Relaxed structures: In0.8125Al0.125Ga0.0625As/In0.6875Al0.25Ga0.0625As0.9375Sb0.0625 on InP(001)

Each layer is strained to the substrate's lattice, and an alloy is one quasirandom cell.

A superlattice of the two layers (Al9As46Ga3In36Sb2), relaxed in r2SCAN:
96
Lattice="8.3226 0 0 0 8.3226 0 0 0 36.6075" pbc="T T T"
In 8.294 4.207 0.693
In 8.289 8.279 0.734
In 4.195 8.185 0.84
Al 4.195 4.315 0.855
As 2.142 4.215 2.196
As 6.188 4.301 2.303
As 2.05 8.302 2.298
As 6.276 8.21 2.405
In 2.094 2.119 3.795
In 6.233 2.115 3.787
Al 6.255 6.232 3.836
In 2.055 6.23 3.852
As 4.261 6.247 5.267
As 8.21 6.234 5.309
As 4.175 2.089 5.378
As 8.312 2.093 5.365
In 4.2 4.207 6.894
In 8.281 4.186 6.917
In 4.197 8.289 6.9
In 8.28 8.302 6.921
As 2.091 0.001 8.439
As 2.087 4.172 8.409
As 6.233 4.262 8.53
As 6.222 8.23 8.559
In 2.105 2.105 10.001
In 6.223 2.101 10.001
In 2.098 6.23 9.992
Ga 6.225 6.227 10.001
As 8.225 6.231 11.422
As 8.315 2.095 11.535
As 4.257 6.147 11.496
As 4.175 2.188 11.61
Al 4.196 4.198 13.017
In 4.195 8.297 13.009
In 8.276 8.289 13.023
In 8.282 4.2 13.073
As 2.08 0.005 14.516
As 2.204 4.175 14.453
As 6.107 4.262 14.573
As 6.23 8.236 14.637
In 2.134 6.24 16.048
Al 6.191 6.243 16.047
In 2.127 2.098 16.072
In 6.206 2.096 16.078
As 8.222 6.207 17.407
As -0.001 2.122 17.592
As 4.264 6.332 17.581
As 4.175 1.988 17.717
In 8.295 8.256 19.019
In 4.191 4.203 19.121
In 8.284 4.241 19.115
Ga 4.198 8.275 19.105
As 2.154 8.263 20.484
As 2.076 4.217 20.633
As 6.177 8.196 20.586
As 6.236 4.297 20.735
In 2.036 2.038 22.049
In 6.287 2.046 22.05
In 2.116 6.289 22.216
Al 6.217 6.288 22.166
As 8.204 6.256 23.605
As 8.313 2.074 23.663
As 4.292 6.351 23.715
Sb 4.171 1.986 23.777
In 8.249 4.177 25.223
In 8.261 8.31 25.217
In 4.217 4.266 25.297
Al 4.22 8.21 25.312
As 2.159 8.283 26.616
As 2.062 4.174 26.74
As 6.162 8.301 26.829
As 6.24 4.162 26.952
In 2.122 2.025 28.23
Al 6.214 2.031 28.244
In 2.101 6.274 28.26
Al 6.222 6.27 28.252
As 8.218 6.275 29.635
As 8.22 2.036 29.651
As 4.265 6.33 29.743
As 4.277 1.969 29.763
In 4.216 4.161 31.221
In 8.262 4.177 31.162
Ga 4.221 8.297 31.229
In 8.271 8.293 31.263
As 2.193 8.3 32.634
As 2.059 4.158 32.672
As 6.26 4.267 32.835
As 6.132 8.202 32.794
In 2.058 2.063 34.212
In 6.27 2.068 34.23
In 2.129 6.232 34.255
Al 6.208 6.234 34.296
As 8.238 6.267 35.674
As -0.001 2.058 35.808
As 4.26 6.137 35.817
Sb 4.167 2.174 35.976
